Relaxed crystal structures

NiAuSn2 (P-3m1), relaxed in r2SCAN+rVV10:
{"group": "P-3m1", "cell": {"a": 4.112, "c": 5.274}, "sites": [["Ni", "1a", 0, 0, 0], ["Au", "1b", 0, 0, 0.5], ["Sn", "2d", "1/3", "2/3", 0.2105]]}

BaRu4Sn6 (I-42m), relaxed in r2SCAN+rVV10:
{"group": "I-42m", "cell": {"a": 6.996, "c": 9.795}, "sites": [["Ba", "2a", 0, 0, 0], ["Ru", "8i", 0.159, 0.159, 0.4154], ["Sn", "4c", 0, 0.5, 0], ["Sn", "8i", 0.1851, 0.1851, 0.7038]]}

Pt6Cu5Sn (Immm), relaxed in r2SCAN+rVV10:
{"group": "Immm", "cell": {"a": 3.977, "b": 7.074, "c": 11.907}, "sites": [["Pt", "4g", 0, 0.2376, 0], ["Pt", "8l", 0, 0.255, 0.3314], ["Cu", "2b", 0, 0.5, 0.5], ["Cu", "4i", 0, 0, 0.1702], ["Cu", "4j", 0.5, 0, 0.3294], ["Sn", "2c", 0.5, 0.5, 0]]}

Pt3Sn (Pm-3m), relaxed in MS2:
{"group": "Pm-3m", "cell": {"a": 4.007}, "sites": [["Sn", "1a", 0, 0, 0], ["Pt", "3c", 0, 0.5, 0.5]]}

MgPt2Sn2 (Pmmn), relaxed in r2SCAN+rVV10:
{"group": "Pmmn", "origin": 2, "cell": {"a": 4.461, "b": 4.583, "c": 9.558}, "sites": [["Mg", "2a", 0.25, 0.25, 0.1725], ["Pt", "2b", 0.25, 0.75, 0.3358], ["Pt", "2b", 0.25, 0.75, 0.991], ["Sn", "2a", 0.25, 0.25, 0.4919], ["Sn", "2a", 0.25, 0.25, 0.8305]]}

MgPt2Sn2 (P-3m1), relaxed in r2SCAN+rVV10:
{"group": "P-3m1", "cell": {"a": 4.597, "c": 5.38}, "sites": [["Mg", "1a", 0, 0, 0], ["Pt", "2d", "1/3", "2/3", 0.1739], ["Sn", "2d", "1/3", "2/3", 0.6698]]}
